Relaxed structures: Pm-3m HfRu(110) on Pm-3m LaPd3(100)

6 cells of HfRu(110) on 5 of LaPd3(100), with [001] along [012]; the film is strained by +2.7% and −3.1% in the plane and −0.3% along its normal. The learned potential PET-MAD placed the film on the substrate, for up to three pairs of terminations. DFT then relaxed up to 6 Å on each side of the interface, with the rest of the substrate held and the rest of the film rigid, and the same atoms of each slab alone.

The interface (36 Hf, 15 La, 45 Pd and 36 Ru atoms), relaxed in r2SCAN+rVV10:
132
Lattice="4.1837 8.3675 0 -8.3675 4.1837 0 0 0 38.4" pbc="T T F"
La 0 0.001 7.073
La -4.183 4.184 7.073
La 0 4.184 7.073
La -4.183 8.368 7.073
La 0 8.368 7.073
Pd -2.092 2.087 7.456
Pd -6.276 6.271 7.456
Pd -2.092 6.271 7.456
Pd 2.091 6.271 7.456
Pd -2.092 10.455 7.456
Pd -4.182 2.091 9.278
Pd 0.001 2.091 9.278
Pd -6.276 4.181 9.277
Pd -2.092 4.181 9.277
Pd 2.091 4.181 9.277
Pd -4.182 6.275 9.278
Pd 0.001 6.275 9.278
Pd -2.092 8.364 9.277
Pd 2.091 8.364 9.277
Pd -4.182 10.459 9.278
Pd -2.095 2.091 11.392
La -4.189 4.182 11.407
La -0.005 4.182 11.407
Pd -6.279 6.274 11.392
Pd -2.095 6.274 11.392
Pd 2.089 6.274 11.392
La -4.189 8.366 11.407
La -0.005 8.366 11.407
La 4.179 8.366 11.407
Pd -2.095 10.458 11.392
Pd -4.142 6.304 13.434
Pd -0.005 2.11 13.472
Pd -6.3 4.145 13.452
Pd -2.072 4.21 13.461
Pd 2.083 4.196 13.462
Pd -0.02 6.27 13.504
Pd -2.08 8.365 13.525
Pd 2.099 8.374 13.458
Pd -0.037 10.408 13.462
Pd -4.132 10.468 13.486
Pd -6.224 6.263 15.296
Pd 2.164 6.282 15.338
Pd -2.157 2.121 15.351
La -4.202 4.182 15.499
Pd -2.124 6.278 15.507
Pd -2.074 10.434 15.521
La -0.005 0.129 15.669
La -0.011 4.175 15.698
La 0.108 8.249 15.718
La -4.242 8.362 15.687
Pd -0.099 10.27 17.65
Pd -5.972 4.098 17.717
Pd -2.275 4.053 17.702
Pd -2.264 8.562 17.735
Pd -3.938 10.77 17.671
Pd 1.948 5.284 17.85
Pd -4.068 6.289 17.754
Pd -0.635 6.32 17.833
Pd -7.169 6.553 17.772
Pd -1.459 1.477 17.872
Hf -7.706 4.748 19.746
Hf -0.604 8.303 19.83
Hf -3.409 2.755 19.916
Hf -2.136 5.595 19.919
Hf -6.22 7.573 19.917
Ru -2.059 10.682 19.925
Ru -0.65 3.104 19.984
Hf -4.928 10.348 19.989
Ru -4.861 5.125 20.067
Ru 0.7 5.856 20.147
Ru -3.509 7.979 20.087
Ru 2.102 8.586 20.09
Hf -1.352 1.663 22.147
Hf -5.592 3.748 22.156
Ru -2.781 4.123 22.223
Hf 0.001 4.45 22.194
Ru -6.966 6.183 22.2
Hf -4.182 6.546 22.228
Ru -1.387 6.917 22.239
Hf 1.389 7.248 22.244
Hf -2.752 9.331 22.187
Ru 0.015 9.695 22.202
Ru -4.162 11.764 22.214
Ru -5.565 8.97 22.264
Hf -3.474 2.712 24.459
Ru -0.69 3.056 24.493
Hf -7.661 4.804 24.466
Ru -4.876 5.146 24.491
Hf -2.08 5.502 24.481
Ru 0.704 5.848 24.509
Hf -6.274 7.589 24.482
Ru -3.477 7.944 24.502
Hf -0.691 8.297 24.485
Ru 2.106 8.646 24.495
Hf -4.863 10.38 24.48
Ru -2.078 10.734 24.488
Hf -1.385 1.667 26.742
Hf -5.569 3.758 26.742
Ru -2.78 4.107 26.742
Hf 0.01 4.456 26.742
Ru -6.963 6.199 26.742
Hf -4.174 6.548 26.742
Ru -1.385 6.896 26.742
Hf 1.404 7.245 26.742
Ru -5.569 8.988 26.742
Hf -2.78 9.337 26.742
Ru 0.009 9.685 26.742
Ru -4.174 11.777 26.742
Ru -0.687 3.059 29.027
Ru -4.871 5.151 29.027
Ru 0.708 5.848 29.027
Ru -3.476 7.94 29.027
Ru 2.102 8.637 29.027
Ru -2.081 10.729 29.027
Hf -3.474 2.714 29.063
Hf -7.657 4.806 29.063
Hf -2.079 5.503 29.063
Hf -6.263 7.595 29.063
Hf -0.684 8.292 29.063
Hf -4.868 10.384 29.063
Ru -2.775 4.105 31.129
Ru -6.958 6.197 31.129
Ru -1.38 6.894 31.129
Ru -5.564 8.986 31.129
Ru 0.014 9.683 31.129
Ru -4.169 11.775 31.129
Hf -1.383 1.67 31.331
Hf -5.566 3.762 31.331
Hf 0.012 4.46 31.331
Hf -4.172 6.551 31.331
Hf 1.407 7.249 31.331
Hf -2.777 9.341 31.331

The strained slab of Pm-3m HfRu(110) alone (36 Hf and 36 Ru atoms), relaxed in r2SCAN+rVV10:
72
Lattice="4.1837 8.3675 0 -8.3675 4.1837 0 0 0 25.6" pbc="T T F"
Hf -3.468 2.717 7.122
Hf -7.651 4.809 7.123
Hf -2.071 5.505 7.123
Hf -6.256 7.598 7.122
Hf -0.678 8.296 7.122
Hf -4.862 10.387 7.122
Ru -0.677 3.065 7.285
Ru -4.861 5.157 7.285
Ru 0.721 5.852 7.285
Ru -3.463 7.944 7.285
Ru 2.111 8.643 7.285
Ru -2.072 10.735 7.285
Hf -1.376 1.671 9.38
Hf -5.559 3.762 9.38
Ru -2.77 4.111 9.405
Hf 0.02 4.459 9.38
Ru -6.954 6.202 9.405
Hf -4.164 6.551 9.379
Ru -1.375 6.899 9.404
Hf 1.414 7.249 9.38
Ru -5.559 8.991 9.404
Hf -2.77 9.341 9.38
Ru 0.019 9.689 9.405
Ru -4.165 11.781 9.405
Hf -3.467 2.716 11.667
Ru -0.678 3.065 11.688
Hf -7.651 4.808 11.667
Ru -4.862 5.157 11.688
Hf -2.073 5.505 11.667
Ru 0.716 5.854 11.688
Hf -6.257 7.597 11.667
Ru -3.468 7.946 11.688
Hf -0.678 8.295 11.667
Ru 2.111 8.643 11.688
Hf -4.862 10.386 11.667
Ru -2.073 10.735 11.688
Hf -1.376 1.67 13.932
Hf -5.559 3.762 13.932
Ru -2.77 4.111 13.932
Hf 0.019 4.46 13.932
Ru -6.954 6.203 13.932
Hf -4.165 6.551 13.932
Ru -1.375 6.9 13.932
Hf 1.414 7.249 13.932
Ru -5.559 8.992 13.932
Hf -2.77 9.341 13.932
Ru 0.019 9.689 13.932
Ru -4.165 11.781 13.932
Ru -0.677 3.063 16.217
Ru -4.861 5.155 16.217
Ru 0.717 5.852 16.217
Ru -3.466 7.944 16.217
Ru 2.112 8.641 16.217
Ru -2.072 10.733 16.217
Hf -3.464 2.718 16.253
Hf -7.648 4.81 16.253
Hf -2.07 5.507 16.253
Hf -6.253 7.599 16.253
Hf -0.675 8.296 16.253
Hf -4.859 10.388 16.253
Ru -2.765 4.109 18.319
Ru -6.949 6.201 18.319
Ru -1.371 6.898 18.319
Ru -5.554 8.99 18.319
Ru 0.024 9.687 18.319
Ru -4.16 11.779 18.319
Hf -1.373 1.674 18.521
Hf -5.557 3.766 18.521
Hf 0.022 4.463 18.521
Hf -4.162 6.555 18.521
Hf 1.416 7.253 18.521
Hf -2.768 9.344 18.521

The interface (36 Hf, 15 La, 45 Pd and 36 Ru atoms), relaxed in r2SCAN+rVV10:
132
Lattice="4.1837 8.3675 0 -8.3675 4.1837 0 0 0 38.4" pbc="T T F"
Pd -0.004 2.089 7.035
Pd -6.279 4.179 7.035
Pd -2.095 4.179 7.035
Pd 2.089 4.179 7.035
Pd -4.188 6.273 7.035
Pd -0.004 6.273 7.035
Pd -2.095 8.363 7.035
Pd 2.089 8.363 7.035
Pd -4.188 10.457 7.035
Pd -0.004 10.457 7.035
La 0 -0.001 8.954
La -4.184 4.183 8.954
La 0 4.183 8.954
La -4.184 8.367 8.954
La 0 8.367 8.954
Pd -2.094 2.09 9.057
Pd -6.278 6.274 9.057
Pd -2.094 6.274 9.057
Pd 2.09 6.274 9.057
Pd -2.094 10.457 9.057
Pd -4.182 2.092 11.115
Pd 0.002 2.092 11.115
Pd -6.276 4.183 11.114
Pd -2.092 4.183 11.114
Pd 2.091 4.183 11.114
Pd -4.182 6.276 11.115
Pd 0.002 6.276 11.115
Pd -2.092 8.366 11.114
Pd 2.091 8.366 11.114
Pd -4.182 10.459 11.115
La -4.195 4.18 13.131
La 0.011 4.187 13.131
La -0.017 0.013 13.158
Pd -2.095 2.095 13.2
Pd -6.275 6.275 13.185
Pd -2.087 6.271 13.2
Pd 2.095 6.283 13.193
La -4.166 8.353 13.158
La 0 8.367 13.159
Pd -2.094 10.45 13.194
Pd -2.091 4.183 15.22
Pd -4.185 10.458 15.23
Pd 0.052 2.108 15.294
Pd -6.258 4.167 15.256
Pd 2.075 4.198 15.256
Pd -4.235 6.257 15.294
Pd 0.008 6.343 15.295
Pd -2.111 8.288 15.322
Pd 2.111 8.444 15.323
Pd -0.006 10.39 15.294
La -4.099 4.025 17.205
La -0.083 4.34 17.204
Pd 2.14 6.399 17.281
Pd -2.139 10.336 17.274
La -8.16 4.161 17.35
La -4.392 8.388 17.35
Pd -1.88 2.029 17.506
Pd -2.302 6.336 17.505
La -0.001 8.367 17.518
Pd -6.276 6.273 17.573
Hf 1.417 5.855 19.913
Hf -1.423 10.866 19.911
Hf -0.041 3.041 19.982
Hf -4.15 5.311 19.984
Hf -2.689 7.998 20.015
Hf 2.683 8.721 20.015
Ru -4.186 10.452 19.95
Ru -2.908 2.831 20.061
Ru -6.976 4.903 20.062
Ru -1.283 5.521 20.061
Ru -5.582 7.635 20.062
Ru -0.003 8.36 20.207
Ru -0.709 1.719 22.245
Hf -2.095 4.176 22.212
Hf -6.279 6.268 22.23
Ru -3.482 6.633 22.246
Hf -4.88 9.065 22.209
Hf -3.493 11.838 22.209
Ru -4.892 3.848 22.264
Ru 0.701 4.504 22.264
Hf -0.676 6.929 22.267
Ru 2.105 7.293 22.254
Ru -2.111 9.426 22.254
Hf 0.669 9.791 22.267
Ru -2.794 2.785 24.537
Hf -0.002 3.128 24.521
Ru -6.982 4.873 24.528
Hf -4.189 5.224 24.521
Ru -1.397 5.566 24.537
Hf 1.404 5.908 24.528
Ru -5.576 7.662 24.528
Hf -2.794 8.014 24.526
Ru -0.003 8.36 24.534
Hf 2.787 8.706 24.526
Ru -4.187 10.451 24.524
Hf -1.411 10.811 24.528
Ru -0.7 1.735 26.788
Ru -4.884 3.827 26.788
Hf -2.095 4.176 26.788
Ru 0.694 4.524 26.788
Hf -6.279 6.268 26.788
Ru -3.49 6.616 26.788
Hf -0.7 6.965 26.788
Ru 2.089 7.314 26.788
Hf -4.884 9.057 26.788
Ru -2.095 9.405 26.788
Hf 0.694 9.754 26.788
Hf -3.49 11.846 26.788
Ru -2.791 2.779 29.073
Hf 0 3.131 29.109
Ru -6.975 4.871 29.073
Hf -4.184 5.223 29.109
Ru -1.397 5.569 29.073
Hf 1.395 5.921 29.109
Ru -5.58 7.66 29.073
Hf -2.789 8.012 29.109
Ru -0.002 8.358 29.073
Hf 2.789 8.71 29.109
Ru -4.186 10.45 29.073
Hf -1.395 10.802 29.109
Ru -0.696 1.733 31.175
Ru -4.879 3.825 31.175
Ru 0.699 4.523 31.175
Ru -3.485 6.614 31.175
Ru 2.094 7.312 31.175
Ru -2.09 9.404 31.175
Hf -2.093 4.18 31.377
Hf -6.276 6.272 31.377
Hf -0.698 6.969 31.377
Hf -4.882 9.061 31.377
Hf 0.697 9.758 31.377
Hf -3.487 11.85 31.377
